Relaxed point defects in Ba6La3Ta3Cu6O25 (Pmmm)

Each is one defect in a periodic cell, named by the atoms that it adds and removes. Nearby atoms may have rearranged, and its site needn't be the most stable one. Unless it was free, the lattice is the bulk crystal's, which may come from another functional.

One O vacancy (Ba24Cu24La12O99Ta12), relaxed in r2SCAN:
171
Lattice="-11.968 -3.9538 0 0 3.9538 -12.0593 11.968 -3.9538 -24.1185" pbc="T T T"
O -0.001 -3.986 -34.308
Ba 5.984 -1.979 -33.822
Cu 0 -3.96 -31.914
Cu 3.962 -3.954 -31.866
Cu 8.006 -0.002 -31.863
O 1.973 -3.954 -31.706
O 3.982 -1.968 -31.699
O 7.988 -1.987 -31.703
O 9.993 -0.004 -31.709
La 10.047 -2.079 -30.148
La 5.984 -1.977 -30.148
La 1.921 -1.875 -30.148
O -1.973 -3.953 -28.591
O 5.972 -3.951 -28.579
O 1.975 -3.949 -28.587
O 3.98 -1.966 -28.593
O 7.986 -1.986 -28.597
O 5.993 -0.002 -28.572
O 0.001 -5.87 -28.467
O 0.001 -2.021 -28.46
Cu 3.962 -3.951 -28.433
Cu 0 -3.948 -28.383
Cu 8.006 0 -28.43
Ba 2.024 -5.914 -26.464
Ba -2.024 -1.991 -26.457
Ba 2.03 -1.991 -26.458
Ba 5.983 -1.975 -26.474
Ba 9.943 -1.962 -26.466
O 3.978 -3.953 -26.072
O 7.926 -3.947 -26.08
O 4.016 -0.007 -26.077
O 8.005 -0.003 -26.078
O 0.001 -3.921 -25.988
O 9.975 -3.952 -24.191
O 5.99 0.002 -24.154
O 0 -5.931 -24.119
O 3.981 -5.93 -24.118
Ta 0.002 -3.956 -24.074
Ta 3.996 -3.955 -24.106
O 5.984 -3.954 -24.119
Ta 7.972 -3.952 -24.131
O -3.979 -1.979 -24.12
O 3.981 -1.979 -24.12
O 7.987 -1.977 -24.119
Ta 0.002 -0.004 -24.105
O 1.991 0 -24.117
Ta 4.004 -0.003 -24.124
Ta 7.976 -0.003 -24.112
O -1.989 -3.955 -24.045
O 1.993 -3.955 -24.046
O 0.001 -1.975 -24.022
O -4.047 -3.96 -22.163
O 4.042 -3.96 -22.157
O 7.99 -3.954 -22.165
O 4.043 -0.004 -22.172
O 0.001 0.026 -22.123
O 0.001 -4.008 -22.036
Ba -2.024 -5.948 -21.773
Ba 2.025 -5.946 -21.771
Ba -5.985 -1.975 -21.772
Ba -2.051 -1.979 -21.785
Ba 2.056 -1.979 -21.784
Ba 5.998 -1.985 -21.764
Cu 0.001 -3.945 -19.998
Cu 0 0.006 -20.018
O 0 -1.948 -19.946
O -0.001 -5.991 -19.77
Cu -4.014 -3.944 -19.827
O -2.115 -3.935 -19.763
O 2.118 -3.935 -19.762
Cu 4.022 -3.945 -19.824
Cu -4.014 0.002 -19.832
O -2.111 0.004 -19.761
O 2.112 -0.001 -19.763
Cu 4.015 0 -19.829
O 5.996 -3.956 -19.658
O 5.988 -0.003 -19.654
O -3.994 -1.976 -19.643
O 4.002 -1.98 -19.639
O 7.993 -1.972 -19.643
O 3.992 1.977 -19.647
La -1.92 -5.831 -18.089
O 0.001 -3.861 -18.1
La -5.984 -1.977 -18.089
La -1.847 -1.95 -18.089
La 1.849 -1.952 -18.089
La 5.987 -1.98 -18.084
O 0 0 -18.089
La 1.847 1.95 -18.089
O -3.973 -5.924 -16.53
O -5.977 -3.956 -16.516
O -7.974 -1.978 -16.534
O -3.992 -1.977 -16.531
O 3.999 -1.981 -16.534
O -5.988 0.003 -16.524
O -2.099 -3.936 -16.404
O 2.102 -3.936 -16.405
O -2.112 0.001 -16.415
O 2.111 -0.004 -16.417
Cu -4.007 -3.944 -16.342
Cu 4.015 -3.945 -16.346
Cu -4.015 0 -16.349
Cu 4.014 -0.002 -16.346
Cu 0.001 -3.947 -16.189
O -0.001 -1.963 -16.23
Cu 0 -0.006 -16.16
O 0 1.948 -16.231
Ba -5.983 -1.979 -14.406
Ba -2.053 -1.979 -14.384
Ba 2.054 -1.981 -14.386
Ba 5.998 -1.985 -14.408
Ba -2.056 1.979 -14.394
Ba 2.051 1.979 -14.393
O -0.001 -0.026 -14.055
O -4.02 -3.96 -14.012
O 0.002 -4.007 -14.043
O -7.921 0.006 -14.015
O -4.043 0.004 -14.006
O 4.027 -0.001 -14.012
O -0.001 1.975 -12.156
Ta -7.969 -3.953 -12.059
O -5.984 -3.954 -12.059
Ta -3.999 -3.955 -12.059
O -1.987 -3.954 -12.06
O -7.989 -1.975 -12.058
O -3.98 -1.976 -12.059
O 0 -1.977 -12.059
O 3.98 -1.978 -12.059
O -9.979 0.001 -12.133
Ta -7.976 0.003 -12.065
Ta -4.004 0.003 -12.054
O -1.991 0 -12.061
Ta -0.002 0.004 -12.073
O 1.987 0 -12.059
O -3.981 1.979 -12.058
O -5.99 -0.002 -12.024
O -4.027 -3.952 -10.107
O -7.948 -3.948 -10.106
O -8.005 0.003 -10.1
O -4.016 0.007 -10.101
O -0.002 0.053 -10.076
Ba -9.944 -1.963 -9.721
Ba -5.998 -1.969 -9.711
Ba -2.054 -1.973 -9.733
Ba 2.053 -1.975 -9.734
Ba -2.03 1.991 -9.72
O 0.001 -1.991 -7.888
Cu -0.001 -0.007 -7.929
Cu -7.961 -3.963 -7.776
Cu -4.015 -0.009 -7.773
O -2.102 -0.018 -7.713
O 2.099 -0.018 -7.715
O -0.001 2.021 -7.718
O -5.991 -3.951 -7.603
O -7.995 -1.983 -7.589
O -3.999 -1.973 -7.585
O -5.993 0.002 -7.606
La -10.048 -2.077 -6.03
La -5.987 -1.974 -6.034
La -1.849 -2.002 -6.03
O -0.001 -0.093 -6.018
O -7.993 -1.982 -4.476
O -4.002 -1.974 -4.48
O -9.853 -3.973 -4.355
O -2.118 -0.019 -4.356
Cu -7.954 -3.964 -4.291
Cu -4.022 -0.009 -4.295
Cu -0.001 -0.008 -4.121
Ba -5.998 -1.969 -2.354
O -0.001 0.054 -2.083
Ta -0.002 0.002 -0.044
